Relaxed crystal structures

NbFe2Au7 (P4/mmm), relaxed in r2SCAN:
{"group": "P4/mmm", "cell": {"a": 2.815, "c": 21.94}, "sites": [["Nb", "1a", 0, 0, 0], ["Fe", "2g", 0, 0, 0.3842], ["Au", "1b", 0, 0, 0.5], ["Au", "2g", 0, 0, 0.197], ["Au", "2h", 0.5, 0.5, 0.0957], ["Au", "2h", 0.5, 0.5, 0.2995]]}

NbFe2Au7 (C2/m), relaxed in r2SCAN:
{"group": "C2/m", "cell": {"a": 9.101, "b": 3.984, "c": 9.151, "beta": 89.24}, "sites": [["Nb", "2a", 0, 0, 0], ["Fe", "4i", 0.901, 0, 0.294], ["Au", "4i", 0.2975, 0, 0.1023], ["Au", "4i", 0.5895, 0, 0.2033], ["Au", "4i", 0.201, 0, 0.4019], ["Au", "2d", 0, 0.5, 0.5]]}

NbFe2Au7 (P4/nmm), relaxed in r2SCAN:
{"group": "P4/nmm", "origin": 2, "cell": {"a": 2.903, "c": 77.775}, "sites": [["Fe", "2c", 0.25, 0.25, 0.009], ["Fe", "2c", 0.75, 0.75, 0.0272], ["Fe", "2c", 0.25, 0.25, 0.0454], ["Fe", "2c", 0.75, 0.75, 0.0631], ["Au", "2c", 0.25, 0.25, 0.0856], ["Au", "2c", 0.75, 0.75, 0.1127], ["Au", "2c", 0.25, 0.25, 0.1396], ["Au", "2c", 0.75, 0.75, 0.1664], ["Au", "2c", 0.25, 0.25, 0.1932], ["Au", "2c", 0.75, 0.75, 0.2199], ["Au", "2c", 0.25, 0.25, 0.2468], ["Au", "2c", 0.75, 0.75, 0.2742], ["Nb", "2c", 0.25, 0.25, 0.3], ["Au", "2c", 0.75, 0.75, 0.3258], ["Au", "2c", 0.25, 0.25, 0.3531], ["Au", "2c", 0.75, 0.75, 0.3802], ["Au", "2c", 0.25, 0.25, 0.4075], ["Nb", "2c", 0.75, 0.75, 0.4334], ["Au", "2c", 0.25, 0.25, 0.4592], ["Au", "2c", 0.75, 0.75, 0.4865]]}

NbFe2Au7 (P4/mmm), relaxed in r2SCAN:
{"group": "P4/mmm", "cell": {"a": 2.868, "c": 20.163}, "sites": [["Nb", "1a", 0, 0, 0], ["Au", "2h", 0.5, 0.5, 0.1015], ["Au", "2g", 0, 0, 0.2086], ["Au", "2h", 0.5, 0.5, 0.3165], ["Fe", "2g", 0, 0, 0.4069], ["Au", "1d", 0.5, 0.5, 0.5]]}

NbAu7 (Pmmm), relaxed in r2SCAN:
{"group": "Pmmm", "cell": {"a": 2.866, "b": 6.331, "c": 7.801}, "sites": [["Nb", "1a", 0, 0, 0], ["Au", "1e", 0, 0.5, 0], ["Au", "1c", 0, 0, 0.5], ["Au", "1g", 0, 0.5, 0.5], ["Au", "4v", 0.5, 0.2451, 0.246]]}

NbFe2Au7 (P4/nmm), relaxed in r2SCAN:
{"group": "P4/nmm", "origin": 2, "cell": {"a": 2.899, "c": 38.982}, "sites": [["Fe", "2c", 0.25, 0.25, 0.0186], ["Fe", "2c", 0.75, 0.75, 0.0532], ["Nb", "2c", 0.25, 0.25, 0.0984], ["Au", "2c", 0.75, 0.75, 0.1516], ["Au", "2c", 0.25, 0.25, 0.2063], ["Au", "2c", 0.75, 0.75, 0.2599], ["Au", "2c", 0.25, 0.25, 0.3132], ["Au", "2c", 0.75, 0.75, 0.3666], ["Au", "2c", 0.25, 0.25, 0.4199], ["Au", "2c", 0.75, 0.75, 0.4733]]}

NbFe2Au7 (P4/nmm), relaxed in r2SCAN:
{"group": "P4/nmm", "origin": 2, "cell": {"a": 2.914, "c": 115.757}, "sites": [["Fe", "2c", 0.25, 0.25, 0.0061], ["Fe", "2c", 0.75, 0.75, 0.0181], ["Fe", "2c", 0.25, 0.25, 0.0302], ["Fe", "2c", 0.75, 0.75, 0.0424], ["Fe", "2c", 0.25, 0.25, 0.0545], ["Fe", "2c", 0.75, 0.75, 0.0664], ["Au", "2c", 0.25, 0.25, 0.0814], ["Au", "2c", 0.75, 0.75, 0.0995], ["Au", "2c", 0.25, 0.25, 0.1174], ["Au", "2c", 0.75, 0.75, 0.1352], ["Au", "2c", 0.25, 0.25, 0.153], ["Au", "2c", 0.75, 0.75, 0.1708], ["Au", "2c", 0.25, 0.25, 0.1886], ["Au", "2c", 0.75, 0.75, 0.2064], ["Au", "2c", 0.25, 0.25, 0.2242], ["Au", "2c", 0.75, 0.75, 0.2421], ["Au", "2c", 0.25, 0.25, 0.2604], ["Nb", "2c", 0.75, 0.75, 0.2776], ["Au", "2c", 0.25, 0.25, 0.2949], ["Au", "2c", 0.75, 0.75, 0.3131], ["Au", "2c", 0.25, 0.25, 0.3311], ["Au", "2c", 0.75, 0.75, 0.3493], ["Nb", "2c", 0.25, 0.25, 0.3666], ["Au", "2c", 0.75, 0.75, 0.3838], ["Au", "2c", 0.25, 0.25, 0.4021], ["Au", "2c", 0.75, 0.75, 0.42], ["Au", "2c", 0.25, 0.25, 0.4383], ["Nb", "2c", 0.75, 0.75, 0.4555], ["Au", "2c", 0.25, 0.25, 0.4728], ["Au", "2c", 0.75, 0.75, 0.491]]}

NbFe2Au7 (P4/mmm), relaxed in r2SCAN:
{"group": "P4/mmm", "cell": {"a": 4.09, "c": 20.006}, "sites": [["Nb", "1a", 0, 0, 0], ["Nb", "1c", 0.5, 0.5, 0], ["Au", "4i", 0, 0.5, 0.1025], ["Fe", "2g", 0, 0, 0.2036], ["Au", "2h", 0.5, 0.5, 0.2032], ["Au", "4i", 0, 0.5, 0.3023], ["Fe", "2g", 0, 0, 0.4013], ["Au", "2h", 0.5, 0.5, 0.4012], ["Au", "2e", 0, 0.5, 0.5]]}

FeAu4 (C2/m), relaxed in r2SCAN:
{"group": "C2/m", "cell": {"a": 8.956, "b": 4.074, "c": 9.198, "beta": 90.28}, "sites": [["Au", "2a", 0, 0, 0], ["Fe", "4i", 0.9012, 0, 0.3011], ["Au", "4i", 0.3058, 0, 0.1074], ["Au", "4i", 0.6025, 0, 0.2051], ["Au", "4i", 0.199, 0, 0.4012], ["Au", "2d", 0, 0.5, 0.5]]}
